Relaxed structures from a DFT study of an O vacancy near the interface of SiO2 on the polar faces of 4H-SiC

They can include metastable forms and reference structures, such as a clean host or a free molecule. Learned potentials proposed many of the starting structures, and made any amorphous part.

A periodic cell (C91H8O62Si120, charge +2), relaxed in HSE06:
281
Lattice="11.0972 0 0 -0.4268 11.089 0 -0.8096 0.6209 25.9901" pbc="T T T"
C 4.045 4.622 0.537
C 3.167 7.638 0.648
C 10.811 0.112 0.75
C 7.929 1.057 0.723
C 4.86 1.641 0.705
C 0.964 5.305 0.746
C 6.132 6.863 0.726
C 8.214 9.052 0.673
C 1.849 2.388 0.803
C 9.991 3.058 0.785
C 7.005 3.892 0.787
C 9.168 6.067 0.801
C 0.15 8.285 0.808
C 2.279 10.545 0.784
C 5.281 9.83 0.887
Si 2.737 5.844 1.207
Si 3.577 2.906 1.308
Si 5.72 5.125 1.333
Si 7.019 10.345 1.33
Si 1.409 0.667 1.407
Si 6.564 2.18 1.361
Si 0.576 3.587 1.418
Si 8.713 4.322 1.401
Si 7.84 7.329 1.352
Si 4.871 8.085 1.397
Si 1.853 8.809 1.375
Si 9.942 9.502 1.373
Si 3.99 11.049 1.426
Si 9.598 1.375 1.502
Si -0.249 6.581 1.454
C 2.737 5.847 3.14
C 6.569 2.149 3.24
C 3.592 2.903 3.202
C 5.709 5.111 3.215
C 7.859 7.323 3.23
C 1.884 8.801 3.245
C 7.018 10.318 3.222
C 1.44 0.665 3.273
C 9.579 1.39 3.333
C 0.593 3.615 3.282
C 8.715 4.357 3.267
C -0.241 6.572 3.299
C 4.859 8.068 3.253
C 9.972 9.523 3.252
C 4.002 11.037 3.278
Si 6.149 0.432 3.887
Si 3.153 1.181 3.89
Si 0.184 1.899 3.937
Si 8.276 2.634 3.9
Si 5.29 3.386 3.867
Si 2.314 4.131 3.851
Si 10.42 4.846 3.91
Si 7.422 5.596 3.866
Si 4.431 6.337 3.855
Si 1.475 7.069 3.871
Si 9.563 7.806 3.897
Si 6.58 8.571 3.859
Si 3.583 9.304 3.896
Si 0.591 10.024 3.893
Si 8.711 10.755 3.917
C 2.325 4.128 5.747
C 7.427 5.597 5.75
C 4.438 6.341 5.744
C 6.576 8.565 5.745
C 6.152 0.417 5.766
C 3.163 1.173 5.776
C 0.183 1.898 5.802
C 8.28 2.631 5.774
C 5.297 3.379 5.755
C 10.425 4.851 5.779
C 1.479 7.073 5.755
C 9.569 7.809 5.773
C 3.59 9.302 5.775
C 0.604 10.028 5.779
C 8.711 10.756 5.787
Si 1.462 0.668 6.417
Si 9.563 1.396 6.396
Si 6.571 2.137 6.39
Si 3.596 2.894 6.401
Si 0.623 3.63 6.393
Si 8.711 4.361 6.381
Si 5.716 5.11 6.373
Si 2.747 5.844 6.399
Si -0.232 6.579 6.38
Si 7.852 7.327 6.372
Si 4.871 8.066 6.385
Si 1.89 8.797 6.403
Si 9.995 9.531 6.41
Si 7.001 10.278 6.407
Si 4.019 11.027 6.406
C 5.716 5.111 8.248
C -0.222 6.583 8.25
C 7.852 7.333 8.24
C 1.467 0.671 8.299
C 9.565 1.391 8.262
C 6.57 2.126 8.265
C 3.603 2.887 8.292
C 0.634 3.629 8.264
C 8.72 4.357 8.253
C 2.749 5.843 8.287
C 4.877 8.065 8.272
C 1.895 8.798 8.286
C 10 9.536 8.287
C 7.004 10.28 8.29
C 4.023 11.022 8.294
Si 6.982 3.857 8.84
Si 9.154 6.115 8.827
Si 7.864 0.918 8.919
Si 4.873 1.653 8.945
Si 1.899 2.402 8.931
Si 10.03 3.106 8.853
Si 4.024 4.609 8.924
Si 1.043 5.348 8.916
Si 6.156 6.83 8.891
Si 3.179 7.567 8.921
Si 0.187 8.302 8.907
Si 8.286 9.046 8.906
Si 5.299 9.786 8.927
Si 2.321 10.524 8.922
Si -0.675 11.267 8.914
C 10.048 3.093 10.71
C 6.979 3.845 10.687
C 9.158 6.12 10.672
C 7.871 0.921 10.824
C 1.903 2.411 10.834
C 4.033 4.608 10.828
C 1.048 5.345 10.822
C 6.163 6.826 10.782
C 3.188 7.568 10.822
C 0.187 8.296 10.793
C 8.289 9.044 10.797
C 5.303 9.786 10.828
C 2.322 10.526 10.809
C -0.674 11.274 10.802
C 4.875 1.652 10.869
Si 8.728 4.354 11.089
Si 1.466 0.678 11.41
Si 9.578 1.425 11.448
Si 6.602 2.162 11.448
Si 5.768 5.089 11.386
Si -0.262 6.561 11.395
Si 7.879 7.297 11.383
Si 1.892 8.799 11.415
Si 10.006 9.542 11.394
Si 7.016 10.278 11.436
Si 3.597 2.899 11.501
Si 0.599 3.625 11.454
Si 2.761 5.844 11.455
Si 4.9 8.056 11.451
Si 4.018 11.003 11.479
C 8.739 4.337 12.812
C 1.47 0.682 13.271
C 5.819 5.074 13.266
C -0.285 6.531 13.295
C 7.901 7.265 13.279
C 1.88 8.797 13.291
C 10.011 9.555 13.264
C 7.022 10.275 13.327
C 9.573 1.45 13.418
C 6.622 2.171 13.382
C 0.565 3.633 13.406
C 2.788 5.858 13.365
C 4.926 8.048 13.382
C 4.021 10.987 13.411
C 3.585 2.915 13.468
Si 10.193 4.793 13.838
Si 7.639 5.434 13.784
Si 9.595 7.809 13.84
Si 8.357 2.88 13.864
Si 4.566 6.296 13.912
Si 1.42 7.071 13.888
Si 6.664 8.519 13.944
Si 0.612 10.044 13.869
Si 8.729 10.774 13.928
Si 6.178 0.424 13.954
Si 3.152 1.147 13.975
Si 0.204 1.886 13.973
Si 5.353 3.407 13.955
Si 2.255 4.189 14.03
Si 3.573 9.215 13.989
C 8.72 4.404 15.126
H 1.249 7.151 15.335
O 4.847 6.166 15.548
O 9.536 7.935 15.476
O 0.642 10.219 15.518
O 6.109 0.43 15.59
O 2.913 1.033 15.619
O 0.363 1.687 15.634
O 5.542 3.611 15.594
O 6.982 8.55 15.583
O 3.416 8.941 15.611
O 8.727 10.507 15.57
O 2.048 4.452 15.663
Si 8.476 8.988 16.107
Si 1.445 0.578 16.158
H 8.709 4.447 16.209
Si 5.25 4.915 16.5
O 2.473 6.756 17.031
Si 3.114 8.236 17.029
Si 6.291 0.612 17.148
Si 2.48 5.147 17.054
O 7.616 1.568 17.377
O 3.957 4.605 17.417
O 6.35 5.231 17.65
O 8.72 8.92 17.692
O 1.402 0.452 17.797
O 4.508 8.155 17.833
O 5.022 1.327 17.855
O 2.07 9.147 17.867
O 6.149 10.283 17.864
O 1.629 4.645 18.337
H -0.275 1.33 18.51
O 8.781 3.724 18.478
Si 8.415 2.181 18.58
O 8.989 6.413 18.607
Si 5.587 8.991 18.662
Si 1.425 10.286 18.768
O 9.942 1.382 18.937
Si 8.38 7.897 18.881
O 6.775 7.972 19.069
Si 4.704 2.131 19.227
Si 5.978 4.944 19.234
O 3.191 2.671 19.286
O 5.737 3.343 19.382
Si 8.779 5.055 19.45
O 0.069 9.835 19.513
Si 2.115 3.805 19.63
H 4.885 5.749 19.764
O 2.463 10.691 19.94
O 4.882 9.547 20.002
O 7.962 1.608 20.051
O 0.771 3.058 20.135
O 7.323 5.181 20.119
O 9.077 8.403 20.244
O 4.945 1.09 20.444
Si 9.425 1.193 20.613
O 9.904 4.804 20.575
Si 3.937 10.687 20.606
Si -0.942 9.482 20.704
O 2.613 4.744 20.884
O 9.334 10.835 21.112
Si -0.274 3.646 21.223
O 9.962 2.326 21.585
O 1.184 6.75 21.792
O -0.182 8.983 22.018
Si 1.804 5.305 22.177
O 3.9 10.35 22.186
O 0.566 4.266 22.449
Si 0.275 7.649 22.778
O 10.076 6.794 23.24
O 2.589 5.539 23.561
Si 4.319 10.765 23.651
O 4.744 1.23 23.969
O 1.225 8.135 24.014
O 8.899 4.451 24.089
O 4.143 3.661 24.245
O 5.803 10.428 24.172
O 9.781 2.035 24.302
O 5.054 6.003 24.338
O 6.707 8.194 24.305
O 4.014 8.309 24.28
O 8.471 10.523 24.27
O 2.662 10.289 24.421
O -0.061 11.076 24.369
O 2.344 1.717 24.473
Si 9.635 5.869 24.497
Si 3.7 5.142 24.671
Si 2.513 8.598 24.837
Si 7.153 9.708 24.804
Si 3.86 2.228 24.862
Si 5.35 7.496 24.868
Si 9.558 11.618 24.878
Si 8.802 3.115 25.048
Si 1.404 11.37 24.975
O 7.441 2.121 25.323
O -0.05 5.699 25.313
O 8.57 6.729 25.361
H 0.959 3.041 25.702
H 6.235 4.499 25.684
H -0.669 8.852 25.705
H 4.487 10.456 25.801

A periodic cell (C91H8O62Si120, charge +1, net moment 1 μB), relaxed in HSE06:
281
Lattice="11.0972 0 0 -0.4268 11.089 0 -0.8096 0.6209 25.9901" pbc="T T T"
C 4.042 4.624 0.531
C 3.167 7.641 0.64
C 7.933 1.059 0.72
C 4.863 1.643 0.705
C 0.964 5.307 0.743
C 6.132 6.864 0.722
C 8.217 9.05 0.677
C 10.814 0.109 0.761
C 1.849 2.388 0.802
C 9.992 3.058 0.792
C 7.006 3.894 0.783
C 9.17 6.07 0.8
C 0.152 8.286 0.81
C 2.283 10.547 0.785
C 5.283 9.831 0.888
Si 2.737 5.847 1.199
Si 3.578 2.909 1.302
Si 5.717 5.125 1.323
Si 7.84 7.328 1.349
Si 7.022 10.346 1.325
Si 1.413 0.667 1.406
Si 6.566 2.182 1.356
Si 0.577 3.589 1.415
Si 8.715 4.323 1.396
Si 4.87 8.085 1.39
Si 1.857 8.811 1.37
Si 9.943 9.499 1.376
Si 3.993 11.051 1.424
Si 9.601 1.374 1.501
Si -0.248 6.582 1.453
C 2.738 5.848 3.137
C 6.572 2.15 3.238
C 3.594 2.904 3.199
C 5.71 5.111 3.209
C 7.86 7.323 3.229
C 4.861 8.068 3.248
C 1.887 8.802 3.242
C 7.021 10.319 3.219
C 1.443 0.666 3.273
C 9.581 1.391 3.333
C 0.596 3.616 3.281
C 8.716 4.359 3.264
C -0.239 6.572 3.298
C 9.974 9.521 3.255
C 4.005 11.039 3.277
Si 2.317 4.133 3.847
Si 4.433 6.337 3.85
Si 6.152 0.433 3.883
Si 3.156 1.182 3.887
Si 0.187 1.9 3.934
Si 8.279 2.635 3.896
Si 5.293 3.387 3.862
Si 10.422 4.847 3.907
Si 7.423 5.597 3.862
Si 1.478 7.07 3.867
Si 9.564 7.805 3.896
Si 6.581 8.572 3.855
Si 3.585 9.305 3.892
Si 0.594 10.023 3.891
Si 8.713 10.756 3.916
C 2.329 4.129 5.744
C 7.429 5.598 5.746
C 4.441 6.341 5.739
C 6.579 8.565 5.742
C 6.156 0.418 5.762
C 3.167 1.174 5.773
C 0.186 1.898 5.799
C 8.283 2.632 5.771
C 5.301 3.38 5.751
C 10.427 4.851 5.776
C 1.481 7.072 5.752
C 9.572 7.808 5.771
C 3.593 9.302 5.772
C 0.607 10.027 5.776
C 8.714 10.756 5.785
Si 1.465 0.668 6.413
Si 9.566 1.397 6.393
Si 6.574 2.138 6.387
Si 3.6 2.895 6.398
Si 0.626 3.631 6.39
Si 8.714 4.362 6.379
Si 5.719 5.11 6.37
Si 2.75 5.845 6.396
Si -0.229 6.579 6.378
Si 7.854 7.327 6.37
Si 4.874 8.066 6.383
Si 1.893 8.797 6.4
Si 9.998 9.531 6.407
Si 7.005 10.278 6.405
Si 4.024 11.027 6.403
C 8.723 4.358 8.249
C 5.721 5.111 8.244
C -0.218 6.583 8.246
C 7.856 7.333 8.237
C 1.471 0.67 8.293
C 9.569 1.392 8.257
C 6.574 2.126 8.261
C 3.607 2.887 8.287
C 0.638 3.63 8.259
C 2.753 5.842 8.283
C 4.881 8.064 8.268
C 1.9 8.797 8.281
C 10.004 9.535 8.283
C 7.008 10.28 8.287
C 4.028 11.021 8.289
Si 6.986 3.857 8.839
Si 9.157 6.115 8.827
Si 7.868 0.918 8.919
Si 4.877 1.653 8.943
Si 1.904 2.403 8.926
Si 10.034 3.106 8.851
Si 4.029 4.61 8.922
Si 1.047 5.348 8.915
Si 6.161 6.83 8.891
Si 3.184 7.565 8.92
Si 0.191 8.301 8.904
Si 8.29 9.046 8.907
Si 5.304 9.784 8.925
Si 2.326 10.523 8.917
Si -0.672 11.266 8.91
C 10.052 3.093 10.704
C 6.983 3.845 10.684
C 9.163 6.12 10.67
C 7.876 0.92 10.82
C 1.907 2.411 10.823
C 4.038 4.609 10.821
C 1.052 5.345 10.818
C 6.168 6.826 10.779
C 3.194 7.565 10.817
C 0.192 8.294 10.787
C 8.292 9.044 10.795
C 5.309 9.782 10.822
C 2.329 10.523 10.798
C -0.671 11.273 10.793
C 4.88 1.65 10.862
Si 8.732 4.354 11.089
Si 1.472 0.675 11.396
Si 9.585 1.425 11.448
Si 6.606 2.16 11.449
Si 5.773 5.09 11.387
Si -0.258 6.561 11.398
Si 7.883 7.297 11.388
Si 1.897 8.797 11.41
Si 10.011 9.541 11.391
Si 7.018 10.28 11.441
Si 3.602 2.9 11.495
Si 0.604 3.624 11.451
Si 2.767 5.843 11.457
Si 4.906 8.054 11.457
Si 4.025 10.998 11.475
C 8.744 4.337 12.81
C 1.481 0.677 13.247
C 5.825 5.074 13.262
C -0.281 6.531 13.296
C 7.906 7.266 13.28
C 1.884 8.792 13.278
C 10.018 9.555 13.255
C 7.022 10.28 13.328
C 9.584 1.451 13.414
C 6.627 2.171 13.376
C 3.59 2.918 13.448
C 0.569 3.629 13.396
C 2.793 5.856 13.363
C 4.932 8.044 13.386
C 4.029 10.979 13.393
Si 10.198 4.791 13.838
Si 7.644 5.433 13.787
Si 9.6 7.814 13.846
Si 3.168 1.145 13.944
Si 8.361 2.879 13.866
Si 5.357 3.406 13.95
Si 4.57 6.29 13.924
Si 1.427 7.071 13.892
Si 0.622 10.043 13.858
Si 8.734 10.774 13.921
Si 6.174 0.429 13.976
Si 0.225 1.877 13.96
Si 2.256 4.188 14.033
Si 6.67 8.523 13.953
Si 3.573 9.209 13.994
C 8.726 4.403 15.125
H 1.262 7.151 15.339
O 9.539 7.95 15.475
O 0.673 10.215 15.496
O 6.056 0.463 15.598
O 2.957 1.033 15.574
O 0.425 1.67 15.614
O 5.535 3.602 15.579
O 4.841 6.14 15.552
O 6.992 8.563 15.583
O 3.389 8.91 15.601
O 8.737 10.518 15.552
O 2.018 4.449 15.655
Si 8.485 9.01 16.12
Si 1.519 0.554 16.164
H 8.711 4.445 16.21
Si 5.225 4.883 16.515
H 10.435 1.806 17.014
O 2.509 6.716 17.04
Si 3.127 8.212 17.042
Si 2.452 5.107 17.075
Si 6.255 0.737 17.165
O 7.467 1.789 17.332
O 3.922 4.531 17.399
O 6.307 5.21 17.664
O 8.732 8.966 17.691
O 4.55 8.195 17.791
O 1.171 11.501 17.761
O 4.936 1.38 17.87
O 10.061 1.598 17.88
O 2.088 9.078 17.909
O 6.13 10.386 17.858
Si 8.659 2.199 18.341
O 1.577 4.601 18.336
O 8.771 3.82 18.475
Si 5.595 9.069 18.633
O 8.975 6.524 18.706
Si 1.445 10.261 18.772
Si 8.379 8.012 18.936
O 6.771 8.053 19.058
Si 4.614 2.163 19.254
O 3.071 2.621 19.331
Si 5.932 4.972 19.262
O 5.582 3.409 19.487
Si 8.746 5.105 19.459
O 0.08 9.793 19.465
Si 1.978 3.744 19.659
H 4.863 5.848 19.73
O 8.29 1.511 19.763
O 4.877 9.575 19.985
O 2.448 10.65 19.985
O 7.278 5.22 20.13
O 0.622 3.054 20.195
O 8.988 8.651 20.283
O 4.907 1.11 20.46
O 9.867 4.916 20.603
Si 3.928 10.697 20.605
Si -0.928 9.658 20.703
O 2.519 4.706 20.887
O 9.596 11.089 21.149
Si 8.922 1.19 21.212
Si -0.422 3.681 21.262
O 9.674 2.532 21.733
O 1.176 6.767 21.798
O -0.181 9.025 21.993
Si 1.731 5.292 22.175
O 3.931 10.343 22.192
O 0.473 4.301 22.479
Si 0.26 7.694 22.743
O 10.068 6.84 23.249
O 2.556 5.514 23.555
Si 4.339 10.776 23.644
O 4.757 1.237 23.975
O 1.213 8.158 24.004
O 8.89 4.472 24.111
O 5.809 10.434 24.198
O 9.805 2.042 24.342
O 4.154 3.666 24.251
O 5.037 6.009 24.332
O 6.706 8.194 24.306
O 4.011 8.314 24.28
O 8.482 10.521 24.288
O 2.669 10.299 24.423
O -0.054 11.075 24.385
O 2.35 1.723 24.479
Si 9.642 5.891 24.485
Si 3.68 5.145 24.65
Si 2.504 8.605 24.82
Si 7.16 9.705 24.806
Si 3.866 2.232 24.859
Si 5.344 7.498 24.86
Si 9.568 11.617 24.889
Si 8.808 3.127 25.049
Si 1.414 11.372 24.971
O 7.444 2.131 25.323
O -0.05 5.702 25.313
O 8.583 6.754 25.365
H 0.958 3.04 25.702
H 6.233 4.5 25.68
H -0.668 8.851 25.706
H 4.483 10.456 25.803

A periodic cell (C91H8O62Si120), relaxed in HSE06:
281
Lattice="11.0972 0 0 -0.4268 11.089 0 -0.8096 0.6209 25.9901" pbc="T T T"
C 4.084 4.637 0.495
C 4.984 1.635 0.627
C 3.188 7.628 0.624
C 7.994 1.054 0.744
C 0.988 5.305 0.724
C 6.177 6.867 0.698
C 8.299 9.043 0.695
C 10.887 0.12 0.776
C 1.917 2.385 0.757
C 10.041 3.058 0.802
C 7.059 3.898 0.784
C 9.203 6.076 0.813
C 0.208 8.296 0.808
C 5.34 9.82 0.764
C 2.355 10.57 0.753
Si 3.664 2.897 1.217
Si 2.773 5.853 1.167
Si 5.758 5.134 1.29
Si 7.873 7.332 1.347
Si 4.898 8.091 1.324
Si 1.921 8.826 1.34
Si 7.062 10.333 1.272
Si 1.494 0.666 1.383
Si 6.627 2.183 1.361
Si 0.635 3.582 1.389
Si 8.761 4.327 1.4
Si -0.204 6.591 1.44
Si 10.007 9.506 1.379
Si 4.072 11.05 1.35
Si 9.664 1.369 1.507
C 2.769 5.846 3.119
C 6.615 2.157 3.242
C 3.645 2.899 3.152
C 5.746 5.117 3.191
C 7.893 7.326 3.23
C 4.896 8.078 3.209
C 1.926 8.811 3.228
C 7.054 10.317 3.189
C 4.06 11.04 3.232
C 1.493 0.671 3.261
C 9.624 1.391 3.339
C 0.642 3.611 3.264
C 8.755 4.361 3.268
C -0.203 6.576 3.291
C 10.019 9.525 3.259
Si 5.329 3.392 3.84
Si 2.364 4.127 3.815
Si 4.466 6.346 3.817
Si 1.516 7.076 3.847
Si 6.609 8.577 3.831
Si 6.191 0.433 3.86
Si 3.209 1.182 3.851
Si 0.233 1.898 3.922
Si 8.319 2.637 3.893
Si 10.466 4.847 3.892
Si 7.455 5.6 3.851
Si 9.598 7.808 3.887
Si 3.626 9.312 3.859
Si 0.638 10.03 3.878
Si 8.745 10.753 3.899
C 5.326 3.384 5.74
C 2.36 4.127 5.728
C 7.455 5.599 5.742
C 4.467 6.347 5.721
C 1.508 7.076 5.742
C 6.602 8.569 5.73
C 6.184 0.419 5.751
C 3.2 1.175 5.754
C 0.216 1.899 5.794
C 8.311 2.634 5.771
C 10.458 4.851 5.769
C 9.597 7.81 5.767
C 3.621 9.308 5.753
C 0.635 10.032 5.771
C 8.737 10.756 5.778
Si 1.497 0.67 6.4
Si 9.592 1.397 6.384
Si 6.598 2.14 6.375
Si 3.627 2.895 6.383
Si 0.655 3.63 6.377
Si 8.741 4.364 6.37
Si 5.741 5.115 6.355
Si 2.776 5.846 6.377
Si -0.203 6.581 6.367
Si 7.876 7.331 6.358
Si 4.897 8.07 6.365
Si 1.921 8.801 6.385
Si 10.023 9.534 6.396
Si 7.027 10.28 6.393
Si 4.05 11.029 6.387
C 8.739 4.36 8.246
C 5.733 5.115 8.238
C -0.204 6.584 8.242
C 7.869 7.336 8.233
C 1.488 0.672 8.289
C 9.585 1.393 8.254
C 6.588 2.128 8.256
C 3.621 2.887 8.281
C 0.654 3.63 8.254
C 2.767 5.844 8.274
C 4.894 8.067 8.26
C 1.915 8.8 8.275
C 10.019 9.538 8.279
C 7.021 10.283 8.284
C 4.042 11.023 8.283
Si 10.047 3.108 8.846
Si 6.997 3.861 8.832
Si 9.169 6.118 8.82
Si 7.881 0.92 8.914
Si 4.889 1.654 8.938
Si 1.917 2.403 8.922
Si 4.04 4.61 8.914
Si 1.06 5.348 8.907
Si 6.17 6.834 8.885
Si 3.195 7.568 8.912
Si 0.205 8.303 8.898
Si 8.303 9.049 8.9
Si 5.314 9.786 8.92
Si 2.339 10.525 8.914
Si -0.657 11.268 8.905
C 10.053 3.094 10.706
C 6.983 3.849 10.681
C 9.163 6.122 10.667
C 7.878 0.924 10.823
C 1.909 2.41 10.827
C 4.039 4.609 10.819
C 1.052 5.341 10.814
C 6.165 6.832 10.781
C 3.193 7.568 10.817
C 0.195 8.296 10.787
C 8.296 9.047 10.793
C 5.309 9.785 10.824
C 2.328 10.526 10.802
C -0.667 11.275 10.796
C 4.88 1.651 10.867
Si 8.732 4.355 11.088
Si 1.471 0.676 11.409
Si 6.605 2.166 11.449
Si 5.771 5.094 11.386
Si 2.764 5.843 11.449
Si -0.257 6.561 11.391
Si 7.882 7.299 11.383
Si 1.897 8.8 11.416
Si 10.013 9.543 11.392
Si 7.019 10.281 11.439
Si 9.587 1.425 11.453
Si 3.6 2.902 11.5
Si 0.603 3.62 11.455
Si 4.899 8.061 11.463
Si 4.02 10.998 11.482
C 8.734 4.337 12.811
C 1.467 0.677 13.266
C 5.812 5.082 13.267
C -0.29 6.528 13.29
C 7.896 7.267 13.276
C 1.872 8.795 13.29
C 10.011 9.556 13.26
C 7.013 10.279 13.328
C 9.575 1.449 13.429
C 6.614 2.179 13.379
C 0.555 3.621 13.407
C 2.777 5.856 13.351
C 4.91 8.055 13.407
C 4.011 10.979 13.408
C 3.574 2.921 13.463
Si 10.188 4.789 13.84
Si 7.633 5.434 13.788
Si 9.591 7.81 13.837
Si 8.35 2.88 13.87
Si 4.545 6.296 13.918
Si 1.415 7.069 13.887
Si 0.611 10.044 13.882
Si 8.723 10.77 13.931
Si 6.162 0.432 13.965
Si 3.15 1.146 13.966
Si 0.213 1.869 14.002
Si 5.34 3.415 13.96
Si 2.234 4.196 14.039
Si 6.657 8.523 13.955
Si 3.543 9.212 14.042
C 8.714 4.403 15.129
H 1.255 7.139 15.333
O 4.764 6.159 15.547
O 9.534 7.933 15.467
O 0.659 10.207 15.527
O 6.055 0.462 15.58
O 2.928 1.027 15.595
O 5.493 3.632 15.592
O 6.984 8.55 15.585
O 8.729 10.498 15.561
O 0.397 1.644 15.664
O 1.959 4.49 15.652
O 3.294 8.934 15.661
Si 8.479 8.986 16.121
Si 1.506 0.538 16.223
H 8.696 4.439 16.215
Si 5.147 4.913 16.518
Si 2.352 5.131 17.096
O 2.385 6.748 17.1
Si 3.026 8.242 17.124
Si 6.158 0.743 17.152
H 10.3 1.664 17.275
O 7.383 1.759 17.394
O 3.834 4.569 17.395
O 4.814 1.457 17.725
O 6.222 5.281 17.661
O 8.735 8.906 17.688
O 4.486 8.159 17.798
O 5.997 10.389 17.847
O 1.188 11.483 17.826
O 9.902 1.445 18.123
O 2.04 9.097 18.09
O 1.455 4.575 18.323
Si 8.494 2.109 18.509
O 8.643 3.73 18.596
Si 5.531 9.05 18.63
O 8.891 6.443 18.747
Si 8.356 7.965 18.94
O 6.745 8.069 19.037
Si 1.442 10.327 18.968
Si 4.476 2.221 19.119
Si 5.802 5.045 19.249
O 2.91 2.585 19.271
O 5.391 3.496 19.399
Si 8.616 5.048 19.54
Si 1.806 3.693 19.653
H 4.754 5.95 19.71
O 0.027 10.074 19.704
O 7.978 1.44 19.901
O 4.815 9.541 19.975
O 0.441 3.007 20.197
O 7.13 5.224 20.157
O 2.493 10.659 20.185
O 4.922 1.176 20.257
O 9.028 8.582 20.256
O 9.69 4.829 20.718
Si 4.059 10.773 20.664
Si 10.029 9.702 20.84
O 2.375 4.625 20.878
Si -0.598 3.561 21.328
Si 8.489 1.12 21.41
O 9.106 10.938 21.361
O 9.445 2.419 21.764
O 1.027 6.671 21.774
O -0.271 9.013 22.076
Si 1.61 5.211 22.187
O 4.657 10.723 22.174
O 0.364 4.185 22.504
Si 0.183 7.636 22.762
Si 5.809 11.621 22.937
O 9.96 6.799 23.226
O 2.522 5.451 23.507
O 5.35 1.623 23.752
O 1.153 7.918 24.035
O 8.839 4.463 24.128
O 4.182 3.712 24.225
O 6.339 10.746 24.188
O 2.743 1.563 24.341
O 9.755 2.028 24.339
O 5.083 6.015 24.3
O 3.943 8.192 24.272
O 6.673 8.294 24.291
O 2.39 10.11 24.324
O 0.058 11.328 24.332
O 8.817 10.342 24.376
Si 9.592 5.881 24.492
Si 3.698 5.173 24.595
Si 4.191 2.203 24.71
Si 5.329 7.532 24.821
Si 2.446 8.562 24.763
Si 7.372 9.697 24.824
Si 1.558 11.344 24.899
Si 9.684 11.638 24.908
Si 8.813 3.13 25.075
O -0.095 5.679 25.306
O 7.456 2.171 25.363
O 8.547 6.764 25.369
H 1.018 3.011 25.653
H 6.279 4.503 25.68
H -0.627 8.87 25.704
H 4.505 10.454 25.659
